Relaxed surfaces of CrMoO4 (C2/m)

Miller indices refer to the conventional cell with roughly a = 12.2 Å, b = 3.8 Å, c = 6.5 Å, beta = 107.3°. A slab's termination, or an adsorbate's site, needn't be the most stable one. Unless it was free, the lattice is the bulk crystal's, which may come from another functional.

A (010) slab with O2H added as an adsorbate (Cr16HMo16O66, net moment 1 μB), relaxed in r2SCAN+U with the first 24 atoms held:
99
Lattice="12.1517 0 0 -3.7846 12.3411 0 0 0 20.4703" pbc="T T F"
O 10.335 0.104 5.595
O -0.083 6.067 5.601
O 8.444 6.275 5.595
O -1.975 12.237 5.599
O 0.002 2.354 5.678
O 10.254 3.814 5.669
O -1.892 8.525 5.677
O 8.361 9.985 5.671
Cr 1.922 1.913 5.786
Cr 8.334 4.257 5.782
Cr 0.029 8.084 5.787
Cr 6.44 10.427 5.783
Mo 10.258 1.795 6.066
O 8.345 2.226 6.055
O 1.91 3.945 6.055
Mo -0.004 4.374 6.068
Mo 8.365 7.966 6.066
O 6.452 8.396 6.055
O 0.016 10.115 6.055
Mo -1.897 10.545 6.068
O 3.932 1.832 6.162
O 6.324 4.339 6.162
O 2.039 8.004 6.163
O 4.429 10.508 6.162
Mo 4.296 1.658 7.859
Mo 5.966 4.52 7.877
Mo 2.392 7.837 7.865
Mo 4.08 10.673 7.864
O 7.812 0.067 8.038
O 9.968 1.845 7.966
Cr 8.001 2.021 7.967
O 2.315 2.153 8.04
O 6.033 2.217 8.021
O 4.229 3.948 8.028
O 7.949 4.008 8.028
Cr 2.252 4.144 7.96
O 0.286 4.328 7.957
O 2.448 6.104 8.034
O 5.904 6.261 7.992
O 8.083 8.032 7.957
Cr 6.113 8.201 7.962
O 4.135 8.401 8.026
O 2.338 10.118 8.033
Cr 0.357 10.316 7.966
O -1.607 10.492 7.958
O 0.564 12.261 8.006
O 0.443 8.321 8.081
O 6.046 10.196 8.061
O 1.741 0.066 9.91
O 3.881 1.815 9.928
O -0.035 2.21 9.939
O 8.4 2.157 9.931
O 10.332 3.941 9.919
O 1.87 4.012 9.875
Cr 8.338 4.188 9.919
O 8.567 6.12 9.868
O -0.138 6.243 9.945
O 6.515 8.335 9.884
O -1.92 8.408 9.937
O 8.426 10.118 9.944
O -0.023 10.195 9.888
O 6.631 12.279 9.936
Cr 1.933 2.016 9.959
O 6.383 4.413 9.951
O 2.02 8.012 10.016
Cr 0.06 8.203 10.005
Cr 6.439 10.321 9.984
O 4.477 10.476 9.974
Mo 10.378 1.673 10.096
Mo -0.072 4.508 10.101
Mo 8.487 7.851 10.071
Mo -1.973 10.675 10.098
O 6.113 2.264 11.61
Mo 4.221 1.763 11.805
O 10.003 1.847 11.798
O 8.06 3.962 11.819
O 0.303 4.327 11.796
O 8.112 7.976 11.774
O -1.607 10.533 11.801
Mo 4.157 10.576 11.846
O 2.304 2.225 11.862
Mo 6.166 4.356 11.941
Mo 2.312 7.941 11.899
O 0.404 8.417 11.918
O 6.063 10.12 11.903
Cr 7.958 1.988 11.991
Cr 6.086 8.059 12.077
O 4.082 12.31 12.133
Cr 2.329 4.21 12.209
O 4.19 8.502 12.155
Cr 0.397 10.436 12.216
O 5.97 6.079 12.273
O 2.402 6.254 12.373
O 2.327 9.977 12.363
O 4.303 0.141 12.462
O 4.273 3.675 12.456
O 7.59 2.306 13.846
O 6.702 3.475 13.936
H 5.931 3.088 14.373

A (010) slab with O2H added as an adsorbate (Cr16HMo16O66, net moment 1 μB), relaxed in r2SCAN+U with the first 24 atoms held:
99
Lattice="12.1517 0 0 -3.7846 12.3411 0 0 0 20.4703" pbc="T T F"
O 10.335 0.104 5.595
O -0.083 6.067 5.601
O 8.444 6.275 5.595
O -1.975 12.237 5.599
O 0.002 2.354 5.678
O 10.254 3.814 5.669
O -1.892 8.525 5.677
O 8.361 9.985 5.671
Cr 1.922 1.913 5.786
Cr 8.334 4.257 5.782
Cr 0.029 8.084 5.787
Cr 6.44 10.427 5.783
Mo 10.258 1.795 6.066
O 8.345 2.226 6.055
O 1.91 3.945 6.055
Mo -0.004 4.374 6.068
Mo 8.365 7.966 6.066
O 6.452 8.396 6.055
O 0.016 10.115 6.055
Mo -1.897 10.545 6.068
O 3.932 1.832 6.162
O 6.324 4.339 6.162
O 2.039 8.004 6.163
O 4.429 10.508 6.162
Mo 4.284 1.663 7.864
Mo 5.964 4.518 7.866
Mo 2.389 7.836 7.865
Mo 4.074 10.679 7.864
O 7.802 0.074 8.029
O 9.962 1.851 7.965
Cr 7.997 2.028 7.97
O 6.023 2.224 8.025
O 4.225 3.951 8.033
O 7.942 4.015 8.048
Cr 2.244 4.146 7.969
O 0.279 4.323 7.958
O 2.439 6.101 8.032
O 5.905 6.257 7.999
O 8.079 8.023 7.956
Cr 6.109 8.203 7.958
O 4.132 8.393 8.018
O 2.333 10.117 8.033
Cr 0.352 10.316 7.97
O -1.612 10.494 7.957
O 0.553 12.268 8.022
O 2.32 2.154 8.06
O 0.437 8.323 8.073
O 6.05 10.196 8.051
O 1.737 0.065 9.929
O -0.05 2.219 9.937
O 8.38 2.163 9.925
O 10.311 3.947 9.937
O 1.858 4.011 9.887
O 6.373 4.384 9.935
O 8.542 6.113 9.899
O -0.15 6.234 9.939
O 6.509 8.338 9.879
O -1.932 8.398 9.931
O 8.42 10.121 9.939
O -0.032 10.186 9.891
O 4.474 10.466 9.938
O 6.617 12.281 9.93
O 3.878 1.815 9.978
Cr 1.925 2.017 9.98
Cr 8.319 4.17 9.965
O 2.005 7.995 10.012
Cr 0.045 8.191 9.993
Cr 6.43 10.326 9.976
Mo 10.358 1.675 10.092
Mo -0.089 4.499 10.105
Mo 8.477 7.847 10.074
Mo -1.981 10.673 10.104
O 6.054 2.274 11.74
O 9.98 1.856 11.786
O 0.278 4.33 11.805
Mo 6.009 4.363 11.833
O 8.099 7.999 11.775
O -1.624 10.511 11.806
Mo 4.117 10.542 11.815
Mo 4.18 1.733 11.861
O 2.276 2.226 11.893
O 7.929 3.953 11.873
Mo 2.28 7.915 11.901
O 0.373 8.393 11.906
O 6.024 10.124 11.897
Cr 6.07 8.054 12.036
O 4.166 8.457 12.02
Cr 7.925 1.945 12.05
O 4.018 12.276 12.051
Cr 2.284 4.212 12.247
O 5.938 6.101 12.191
Cr 0.376 10.397 12.236
O 4.255 0.086 12.436
O 2.36 6.252 12.444
O 2.315 9.918 12.435
O 4.239 3.704 12.484
O 7.575 2.066 13.868
O 8.825 1.766 14.509
H 9.205 2.651 14.612

A (010) slab with O2H added as an adsorbate (Cr16HMo16O66, net moment 1 μB), relaxed in r2SCAN+U with the first 24 atoms held:
99
Lattice="12.1517 0 0 -3.7846 12.3411 0 0 0 20.4703" pbc="T T F"
O 10.335 0.104 5.595
O -0.083 6.067 5.601
O 8.444 6.275 5.595
O -1.975 12.237 5.599
O 0.002 2.354 5.678
O 10.254 3.814 5.669
O -1.892 8.525 5.677
O 8.361 9.985 5.671
Cr 1.922 1.913 5.786
Cr 8.334 4.257 5.782
Cr 0.029 8.084 5.787
Cr 6.44 10.427 5.783
Mo 10.258 1.795 6.066
O 8.345 2.226 6.055
O 1.91 3.945 6.055
Mo -0.004 4.374 6.068
Mo 8.365 7.966 6.066
O 6.452 8.396 6.055
O 0.016 10.115 6.055
Mo -1.897 10.545 6.068
O 3.932 1.832 6.162
O 6.324 4.339 6.162
O 2.039 8.004 6.163
O 4.429 10.508 6.162
Mo 4.292 1.663 7.864
Mo 5.959 4.526 7.879
Mo 2.387 7.831 7.862
Cr 6.075 8.202 7.939
Mo 4.064 10.691 7.86
O 7.8 0.084 8.014
O 9.971 1.855 7.959
Cr 8.002 2.04 7.962
O 6.03 2.212 8.006
O 4.224 3.943 8.029
O 7.97 4.02 8.015
Cr 2.246 4.14 7.964
O 0.281 4.33 7.954
O 2.449 6.1 8.024
O 5.871 6.273 7.968
O 8.055 8.033 7.978
O 4.125 8.406 8.01
O 2.328 10.125 8.034
O 6.056 10.197 8.039
Cr 0.353 10.32 7.967
O -1.613 10.491 7.961
O 0.55 12.264 8.016
O 2.314 2.155 8.053
O 0.438 8.321 8.074
O 1.733 0.071 9.932
O -0.037 2.233 9.94
O 8.4 2.17 9.912
O 1.866 4.02 9.884
O 10.327 3.952 9.942
Cr 8.323 4.17 9.944
O 6.396 4.378 9.861
O 8.56 6.115 9.869
O -0.13 6.24 9.95
O 6.454 8.347 9.899
O -1.908 8.372 9.934
O 8.431 10.106 9.92
O -0.026 10.188 9.886
O 4.487 10.493 9.912
O 6.642 12.292 9.914
O 3.879 1.817 9.956
Cr 1.938 2.027 9.982
Mo 8.512 7.846 10.021
O 2.015 7.989 10
Cr 0.063 8.192 9.993
Cr 6.438 10.36 9.951
Mo 10.37 1.691 10.089
Mo -0.072 4.501 10.119
Mo -1.97 10.684 10.1
O 6.081 2.244 11.658
O 8.061 8.001 11.716
Mo 4.227 1.743 11.84
O 9.99 1.856 11.786
O 0.292 4.329 11.817
Mo 6.029 4.416 11.842
Cr 6.048 8.056 11.77
O -1.603 10.51 11.799
Mo 4.107 10.557 11.788
O 2.296 2.225 11.883
O 7.943 3.963 11.854
Mo 2.293 7.899 11.886
O 0.399 8.406 11.906
O 4.182 8.436 11.858
O 6.022 10.106 11.874
Cr 7.93 1.959 12.014
O 4.018 12.288 11.984
O 5.917 6.236 12.171
Cr 0.408 10.407 12.244
Cr 2.313 4.194 12.254
O 4.291 0.094 12.434
O 4.259 3.694 12.481
O 2.378 6.251 12.454
O 2.366 9.895 12.474
O 7.739 2.024 13.854
O 8.732 1.133 14.393
H 9.471 1.738 14.549

A (010) slab with O2H added as an adsorbate (Cr16HMo16O66, net moment 1 μB), relaxed in r2SCAN+U with the first 24 atoms held:
99
Lattice="12.1517 0 0 -3.7846 12.3411 0 0 0 20.4703" pbc="T T F"
O 10.335 0.104 5.595
O -0.083 6.067 5.601
O 8.444 6.275 5.595
O -1.975 12.237 5.599
O 0.002 2.354 5.678
O 10.254 3.814 5.669
O -1.892 8.525 5.677
O 8.361 9.985 5.671
Cr 1.922 1.913 5.786
Cr 8.334 4.257 5.782
Cr 0.029 8.084 5.787
Cr 6.44 10.427 5.783
Mo 10.258 1.795 6.066
O 8.345 2.226 6.055
O 1.91 3.945 6.055
Mo -0.004 4.374 6.068
Mo 8.365 7.966 6.066
O 6.452 8.396 6.055
O 0.016 10.115 6.055
Mo -1.897 10.545 6.068
O 3.932 1.832 6.162
O 6.324 4.339 6.162
O 2.039 8.004 6.163
O 4.429 10.508 6.162
Mo 4.296 1.657 7.859
Mo 5.964 4.523 7.878
Mo 2.391 7.835 7.865
Mo 4.077 10.676 7.863
O 7.807 0.07 8.029
O 9.966 1.846 7.966
Cr 7.998 2.022 7.963
O 2.313 2.153 8.04
O 6.032 2.216 8.019
O 4.229 3.947 8.028
O 7.95 4.008 8.024
Cr 2.251 4.143 7.961
O 0.284 4.328 7.957
O 2.448 6.102 8.032
O 5.899 6.263 7.987
O 8.08 8.033 7.959
Cr 6.109 8.203 7.958
O 4.134 8.4 8.022
O 2.337 10.119 8.034
Cr 0.356 10.315 7.966
O -1.608 10.49 7.958
O 0.562 12.26 8.005
O 0.443 8.32 8.08
O 6.05 10.197 8.058
O 1.738 0.063 9.91
O 3.875 1.81 9.927
O -0.039 2.208 9.941
O 8.395 2.154 9.925
O 10.329 3.939 9.919
O 1.866 4.009 9.878
Cr 8.334 4.185 9.917
O 6.384 4.416 9.94
O 8.572 6.118 9.86
O -0.14 6.241 9.95
O 6.511 8.337 9.882
O -1.919 8.406 9.937
O 8.428 10.116 9.95
O -0.02 10.193 9.888
O 6.635 12.277 9.925
Cr 1.93 2.013 9.958
O 2.017 8.002 10.016
Cr 0.058 8.2 10.001
Cr 6.436 10.324 9.982
O 4.479 10.482 9.957
Mo 10.375 1.671 10.091
Mo -0.075 4.505 10.104
Mo 8.49 7.849 10.062
Mo -1.971 10.674 10.102
O 6.106 2.258 11.592
Mo 4.217 1.757 11.804
O 9.99 1.834 11.792
O 8.057 3.949 11.818
O 0.298 4.321 11.799
O 8.101 7.968 11.764
O -1.6 10.536 11.804
Mo 4.133 10.556 11.829
O 2.3 2.217 11.864
Mo 6.166 4.346 11.94
Mo 2.294 7.919 11.902
O 0.395 8.42 11.914
O 6.037 10.117 11.904
Cr 7.947 1.971 11.975
Cr 6.073 8.034 12.02
O 4.178 8.467 12.025
O 4.05 12.298 12.094
Cr 2.321 4.198 12.222
Cr 0.405 10.43 12.235
O 5.968 6.076 12.272
O 2.381 6.248 12.42
O 2.339 9.935 12.446
O 4.31 0.137 12.469
O 4.27 3.664 12.457
O 7.577 2.288 13.833
O 6.686 3.455 13.932
H 5.913 3.056 14.358

A (010) slab with O2H added as an adsorbate (Cr16HMo16O66, net moment 1 μB), relaxed in r2SCAN+U with the first 24 atoms held:
99
Lattice="12.1517 0 0 -3.7846 12.3411 0 0 0 20.4703" pbc="T T F"
O 10.335 0.104 5.595
O -0.083 6.067 5.601
O 8.444 6.275 5.595
O -1.975 12.237 5.599
O 0.002 2.354 5.678
O 10.254 3.814 5.669
O -1.892 8.525 5.677
O 8.361 9.985 5.671
Cr 1.922 1.913 5.786
Cr 8.334 4.257 5.782
Cr 0.029 8.084 5.787
Cr 6.44 10.427 5.783
Mo 10.258 1.795 6.066
O 8.345 2.226 6.055
O 1.91 3.945 6.055
Mo -0.004 4.374 6.068
Mo 8.365 7.966 6.066
O 6.452 8.396 6.055
O 0.016 10.115 6.055
Mo -1.897 10.545 6.068
O 3.932 1.832 6.162
O 6.324 4.339 6.162
O 2.039 8.004 6.163
O 4.429 10.508 6.162
Mo 4.296 1.657 7.862
Mo 5.983 4.497 7.877
Mo 2.396 7.83 7.863
Mo 4.08 10.676 7.865
O 7.82 0.07 8.03
O 9.986 1.854 7.955
Cr 8.021 2.023 7.974
O 6.038 2.217 8.027
O 4.239 3.945 8.026
Cr 2.256 4.137 7.962
O 0.287 4.317 7.96
O 2.451 6.095 8.023
O 5.93 6.234 8.044
O 8.079 8.012 7.955
Cr 6.113 8.191 7.968
O 4.137 8.392 8.032
O 2.339 10.116 8.03
Cr 0.361 10.312 7.965
O -1.605 10.501 7.958
O 0.566 12.26 8.016
O 2.322 2.147 8.063
O 7.939 4.013 8.079
O 0.433 8.316 8.061
O 6.035 10.188 8.062
O 3.906 1.836 9.939
O 8.421 2.155 9.897
O 1.877 4.014 9.879
O 8.505 6.1 9.931
O -0.143 6.224 9.923
O 6.509 8.347 9.884
O -1.939 8.372 9.899
O 8.417 10.127 9.891
O -0.037 10.165 9.885
O 6.634 12.29 9.919
O 1.759 0.068 9.957
Cr 1.962 2.032 10.002
O -0.035 2.232 9.955
O 10.31 3.952 9.966
Cr 8.305 4.145 9.999
O 6.351 4.323 10.046
O 2.01 8.009 9.977
Cr 0.045 8.171 9.975
Cr 6.438 10.341 9.972
O 4.468 10.52 10.005
Mo 10.362 1.681 10.111
Mo -0.085 4.49 10.102
Mo 8.47 7.838 10.073
Mo -1.994 10.67 10.078
Mo 4.312 1.692 11.802
O 10.016 1.825 11.822
O 0.321 4.337 11.797
O 8.135 8.04 11.777
O -1.664 10.442 11.78
O 2.408 2.257 11.912
O 7.982 3.933 11.913
Mo 2.327 7.975 11.86
O 0.405 8.341 11.899
O 6.117 10.155 11.889
Mo 4.194 10.565 11.895
O 4.325 3.933 12.031
Mo 6.121 4.45 11.993
O 6.079 2.222 12.098
Cr 2.369 4.268 12.093
Cr 6.119 8.15 12.126
Cr 0.346 10.367 12.119
O 4.221 0 12.25
O 5.997 6.187 12.184
O 2.283 10.004 12.165
Cr 8.026 1.896 12.251
O 2.457 6.272 12.282
O 4.201 8.582 12.353
O 4.132 12.217 12.476
O 6.428 4.272 13.928
O 7.204 3.16 14.377
H 7.876 3.62 14.902

A (010) slab with O2H added as an adsorbate (Cr16HMo16O66, net moment 1 μB), relaxed in r2SCAN+U with the first 24 atoms held:
99
Lattice="12.1517 0 0 -3.7846 12.3411 0 0 0 20.4703" pbc="T T F"
O 10.335 0.104 5.595
O -0.083 6.067 5.601
O 8.444 6.275 5.595
O -1.975 12.237 5.599
O 0.002 2.354 5.678
O 10.254 3.814 5.669
O -1.892 8.525 5.677
O 8.361 9.985 5.671
Cr 1.922 1.913 5.786
Cr 8.334 4.257 5.782
Cr 0.029 8.084 5.787
Cr 6.44 10.427 5.783
Mo 10.258 1.795 6.066
O 8.345 2.226 6.055
O 1.91 3.945 6.055
Mo -0.004 4.374 6.068
Mo 8.365 7.966 6.066
O 6.452 8.396 6.055
O 0.016 10.115 6.055
Mo -1.897 10.545 6.068
O 3.932 1.832 6.162
O 6.324 4.339 6.162
O 2.039 8.004 6.163
O 4.429 10.508 6.162
Mo 4.296 1.657 7.89
Cr 7.969 2.049 7.93
Cr 2.247 4.13 7.95
Mo 5.933 4.534 7.897
Mo 2.393 7.824 7.857
Cr 6.067 8.198 7.933
Mo 4.06 10.693 7.852
O 7.79 0.084 8.01
O 9.96 1.858 7.976
O 2.283 2.153 8.027
O 6.035 2.213 7.972
O 4.202 3.957 7.99
O 8.016 4.017 7.97
O 0.27 4.322 7.953
O 2.45 6.096 8.017
O 5.859 6.29 7.958
O 8.051 8.04 7.983
O 4.128 8.421 8.015
O 2.331 10.126 8.031
O 6.051 10.208 8.035
Cr 0.364 10.322 7.959
O -1.604 10.49 7.964
O 0.566 12.25 7.997
O 0.448 8.311 8.068
O 6.403 4.336 9.77
O 1.773 0.078 9.938
O 3.915 1.859 9.886
O 8.345 2.171 9.895
O 10.328 3.923 9.911
O 1.848 4.028 9.868
Cr 8.291 4.204 9.886
O 8.559 6.126 9.858
O -0.141 6.239 9.932
O -1.894 8.362 9.898
O 6.458 8.378 9.895
O 8.438 10.124 9.877
O -0.009 10.169 9.877
Cr 6.453 10.382 9.927
O 4.489 10.516 9.929
O 6.657 12.301 9.879
Mo 10.408 1.703 10.03
Cr 2.008 2.035 9.964
O -0.012 2.191 9.955
Mo 8.53 7.86 9.988
O 2.035 7.986 9.991
Cr 0.076 8.18 9.979
Mo -0.073 4.504 10.099
Mo -1.96 10.691 10.072
O 9.94 1.853 11.724
Cr 6.099 8.147 11.747
O 8.088 8.065 11.69
Cr 7.92 1.995 11.756
O 7.938 3.939 11.816
O 4.285 4.031 11.801
O 0.297 4.329 11.797
O -1.609 10.462 11.767
Mo 4.11 10.583 11.783
O 2.33 2.246 11.869
O 6.055 6.249 11.889
Mo 2.324 7.9 11.87
O 0.425 8.358 11.899
O 4.231 8.463 11.898
O 6.042 10.142 11.87
Mo 4.197 1.702 11.991
O 6.103 2.298 11.953
O 4.033 12.329 12.018
Cr 2.343 4.246 12.141
Cr 0.415 10.357 12.148
O 0.561 12.306 12.114
Mo 6.042 4.469 12.154
O 2.403 6.261 12.444
O 2.387 9.904 12.431
O 4.08 2.182 13.849
O 6.093 4.367 13.838
H 4.874 2.593 14.216

A (010) slab with O2H added as an adsorbate (Cr16HMo16O66, net moment 1 μB), relaxed in r2SCAN+U with the first 24 atoms held:
99
Lattice="12.1517 0 0 -3.7846 12.3411 0 0 0 20.4703" pbc="T T F"
O 10.335 0.104 5.595
O -0.083 6.067 5.601
O 8.444 6.275 5.595
O -1.975 12.237 5.599
O 0.002 2.354 5.678
O 10.254 3.814 5.669
O -1.892 8.525 5.677
O 8.361 9.985 5.671
Cr 1.922 1.913 5.786
Cr 8.334 4.257 5.782
Cr 0.029 8.084 5.787
Cr 6.44 10.427 5.783
Mo 10.258 1.795 6.066
O 8.345 2.226 6.055
O 1.91 3.945 6.055
Mo -0.004 4.374 6.068
Mo 8.365 7.966 6.066
O 6.452 8.396 6.055
O 0.016 10.115 6.055
Mo -1.897 10.545 6.068
O 3.932 1.832 6.162
O 6.324 4.339 6.162
O 2.039 8.004 6.163
O 4.429 10.508 6.162
Mo 4.303 1.645 7.884
Cr 7.963 2.046 7.925
Cr 2.287 4.137 7.938
Mo 5.935 4.539 7.891
Mo 2.402 7.829 7.852
Cr 6.071 8.205 7.924
Mo 4.059 10.701 7.874
O 7.769 0.098 7.978
O 9.955 1.865 7.978
O 2.275 2.16 8.013
O 6.032 2.206 7.975
O 4.204 3.943 7.98
O 8.002 4.021 7.979
O 0.294 4.313 7.985
O 2.457 6.093 8.01
O 5.859 6.289 7.951
O 8.054 8.032 7.973
O 0.423 8.309 8.036
O 4.132 8.394 7.99
O 2.328 10.105 8.029
O 6.07 10.204 8.012
Cr 0.362 10.312 7.955
O -1.609 10.49 7.959
O 0.57 12.241 7.985
O 6.374 4.329 9.765
O 1.729 0.066 9.927
O 3.881 1.821 9.876
Cr 1.975 1.995 9.924
O -0.042 2.237 9.905
O 8.334 2.166 9.883
O 1.915 4.036 9.913
O 10.283 3.97 9.923
Cr 8.252 4.194 9.899
O 8.531 6.116 9.857
O -0.18 6.236 9.887
O 1.999 7.999 9.937
Cr 0.049 8.18 9.949
O -1.912 8.358 9.893
O 6.461 8.357 9.878
O 8.429 10.104 9.88
O -0.027 10.162 9.869
Cr 6.427 10.363 9.922
O 4.496 10.512 9.867
O 6.673 12.288 9.874
Mo 10.383 1.678 10.016
Mo -0.14 4.506 10.028
Mo 8.51 7.85 9.999
Mo -1.977 10.672 10.071
O 9.924 1.846 11.704
Cr 7.885 1.909 11.747
O 4.231 4.023 11.709
O 0.321 4.333 11.723
O 8.075 8.044 11.697
Cr 6.062 8.127 11.722
O 2.287 2.29 11.833
O 7.887 3.934 11.822
Cr 2.339 4.213 11.791
Mo 2.328 7.874 11.8
O 4.211 8.36 11.779
O -1.626 10.447 11.763
Mo 4.109 10.592 11.836
O 6.043 2.278 11.881
O 6.037 6.211 11.873
O 0.403 8.316 11.861
O 6.04 10.096 11.857
Mo 4.187 1.664 11.964
Mo 6.024 4.442 12.122
O 0.513 12.275 12.123
O 7.791 0.057 12.152
Cr 0.406 10.299 12.161
O 2.387 6.18 12.281
O 2.352 9.812 12.445
O 4.042 2.192 13.8
O 6.01 4.322 13.806
H 4.845 2.563 14.19
